Relaxed surfaces of YCo (I41/amd)

Miller indices refer to the conventional cell with roughly a = 4.6 Å, c = 16.1 Å. A slab's termination, or an adsorbate's site, needn't be the most stable one. Unless it was free, the lattice is the bulk crystal's, which may come from another functional.

A (001) slab (8 Co and 8 Y atoms), relaxed in r2SCAN:
16
Lattice="4.579 0 0 0 4.579 0 0 0 29.9364" pbc="T T F"
Y 0 1.145 7.77
Co 2.289 0.006 8.959
Co 2.289 2.283 8.959
Y 0 3.434 10.326
Y 2.289 1.145 11.621
Co 1.146 3.434 12.976
Co 3.433 3.434 12.976
Y 0 1.145 14.273
Y 2.289 3.434 15.663
Co 0 0.001 16.96
Co 0 2.288 16.96
Y 2.289 1.145 18.316
Y 0 3.434 19.61
Co 1.151 1.145 20.978
Co 3.428 1.145 20.978
Y 2.289 3.434 22.166

A (100) slab (40 Co and 40 Y atoms, net moment 4.6 μB), relaxed in r2SCAN:
80
Lattice="9.1579 0 0 0 16.009 0 0 0 26.7474" pbc="T T F"
Co 1.163 2.149 8.417
Co 7.953 13.834 8.447
Co 2.356 0.005 8.62
Y 3.796 2.733 8.646
Y 5.329 13.329 8.579
Y 7.744 2.732 8.719
Y 1.367 13.261 8.734
Co 6.755 15.956 8.736
Co 0.012 15.978 8.751
Y 1.203 6.426 8.89
Y 5.688 6.513 8.926
Y 3.449 9.455 8.914
Y 7.998 9.606 8.905
Co 4.541 0.025 9.061
Co 1.156 3.866 9.852
Co 8 12.147 9.928
Co 3.424 11.969 10.002
Co 5.734 4.033 10.08
Co 0.005 8.003 10.925
Y 1.217 1.279 11.008
Co 2.296 7.967 10.979
Co 4.578 8.004 11.017
Co 6.868 8.045 10.968
Y 7.89 14.72 11.042
Y 8.019 5.298 11.118
Y 1.148 10.691 11.128
Y 5.716 10.777 11.122
Y 5.712 1.332 11.166
Y 3.439 5.268 11.16
Y 3.49 14.669 11.151
Co 1.143 4.012 12.127
Co 3.427 11.996 12.246
Co 8.012 11.966 12.214
Co 5.732 4.031 12.334
Co 2.29 0.002 13.343
Y 1.104 13.344 13.284
Co 0.002 16.007 13.315
Co 4.578 0.002 13.404
Y 3.434 2.662 13.374
Y 8.013 2.657 13.374
Y 1.134 6.715 13.361
Y 5.734 6.715 13.387
Y 3.434 9.302 13.374
Y 8.013 9.293 13.374
Co 6.867 16.007 13.432
Y 5.764 13.344 13.464
Co 1.137 4.031 14.414
Co 3.442 11.996 14.502
Co 8.014 11.966 14.533
Co 5.726 4.012 14.62
Y 1.157 1.332 15.581
Y 3.429 5.268 15.587
Y 8.008 5.298 15.63
Y 5.721 10.691 15.62
Y 1.153 10.777 15.626
Y 3.378 14.669 15.597
Y 5.651 1.279 15.74
Co 2.29 8.004 15.73
Y 8.137 14.72 15.706
Co 0 8.045 15.779
Co 4.573 7.967 15.768
Co 6.863 8.003 15.822
Co 1.134 4.033 16.667
Co 3.445 11.969 16.745
Co 8.026 12.147 16.82
Co 5.713 3.866 16.895
Co 2.328 0.025 17.687
Y 1.18 6.513 17.821
Y 3.42 9.455 17.833
Y 8.028 9.606 17.843
Y 5.666 6.426 17.858
Y 8.282 2.732 18.029
Y 5.502 13.261 18.013
Co 0.114 15.956 18.012
Co 6.856 15.978 17.996
Co 4.513 0.005 18.128
Y 3.072 2.733 18.102
Y 1.54 13.329 18.168
Co 5.705 2.149 18.33
Co 8.074 13.834 18.3

A (103) slab (24 Co and 24 Y atoms, net moment 1.3 μB), relaxed in r2SCAN:
48
Lattice="4.579 0 0 0 21.0948 0 0 0 25.7501" pbc="T T F"
Y 1.145 6.927 7.641
Y 1.145 10.453 7.691
Co 3.434 8.604 7.796
Y 3.434 4.076 8.518
Y 1.145 14.523 8.768
Co 3.434 6.866 9.263
Co 2.321 1.71 9.447
Co 4.548 1.71 9.447
Co 2.29 12.188 9.454
Co 4.578 12.188 9.454
Co 1.145 17.354 9.534
Y 3.434 9.687 10.306
Y 1.145 20.206 10.295
Co 3.434 5.416 11.021
Y 1.145 3.658 11.078
Y 1.145 7.129 11.082
Y 3.434 17.588 11.121
Co 1.145 15.836 11.2
Y 3.434 14.098 11.307
Y 3.434 1.137 11.988
Y 1.145 11.639 12.026
Co 3.434 3.96 12.799
Co 0 9.168 12.875
Co 2.289 9.168 12.875
Co 0 19.715 12.875
Co 2.289 19.715 12.875
Co 1.145 14.375 12.951
Y 3.434 6.696 13.724
Y 1.145 17.198 13.762
Y 1.145 4.237 14.443
Co 3.434 2.499 14.55
Y 1.145 0.747 14.629
Y 3.434 11.206 14.668
Co 1.145 12.919 14.73
Y 3.434 14.677 14.672
Y 1.145 8.648 15.444
Y 3.434 19.224 15.455
Co 3.434 0.981 16.216
Co 0.001 6.147 16.296
Co 2.289 6.147 16.296
Co 0.031 16.625 16.303
Co 2.258 16.625 16.303
Co 1.145 11.469 16.487
Y 3.434 3.812 16.982
Y 1.145 14.259 17.232
Co 1.145 9.731 17.954
Y 3.434 7.882 18.059
Y 3.434 11.408 18.109

A (101) slab (24 Co and 24 Y atoms, net moment 0.2 μB), relaxed in r2SCAN:
48
Lattice="8.6345 0 0 2.4283 8.8301 0 0 0 28.5073" pbc="T T F"
Co 5.246 6.844 7.652
Y 1.53 3.125 8.329
Y 2.607 7.614 8.301
Y 5.85 4.302 8.944
Y 7.022 8.766 8.955
Co 8.006 2.544 9.825
Co 8.618 4.749 9.83
Co 7.332 0.358 9.858
Co 3.704 2.542 9.904
Co 4.905 6.958 9.857
Co 9.166 6.976 9.866
Y 1.583 0.752 10.712
Y 2.816 5.162 10.684
Y 5.883 1.945 11.666
Y 7.09 6.357 11.66
Co 3.099 2.709 12.069
Co 4.328 7.121 12.053
Y 8.918 3.492 12.365
Y 10.128 7.891 12.367
Y 3.429 0.245 13.577
Y 4.64 4.659 13.57
Co 3.711 7.29 14.25
Co 6.206 0.668 14.254
Co 2.495 2.875 14.257
Co 6.816 2.875 14.254
Co 7.42 5.083 14.254
Co 8.025 7.291 14.253
Y 0.349 1.091 14.931
Y 1.566 5.506 14.937
Y 4.713 2.275 16.14
Y 5.923 6.673 16.142
Co 3.107 7.456 16.438
Co 1.878 3.045 16.454
Y 7.751 3.809 16.848
Y 8.958 8.22 16.841
Y 2.195 0.583 17.795
Y 3.39 5.003 17.823
Co 5.081 0.978 18.649
Co 5.675 3.19 18.642
Co 2.502 7.623 18.603
Co 1.301 3.207 18.65
Co 6.223 5.416 18.677
Co 6.835 7.622 18.682
Y 7.819 1.399 19.553
Y 8.991 5.863 19.563
Y 3.599 2.552 20.206
Y 4.677 7.04 20.178
Co 0.96 3.321 20.855
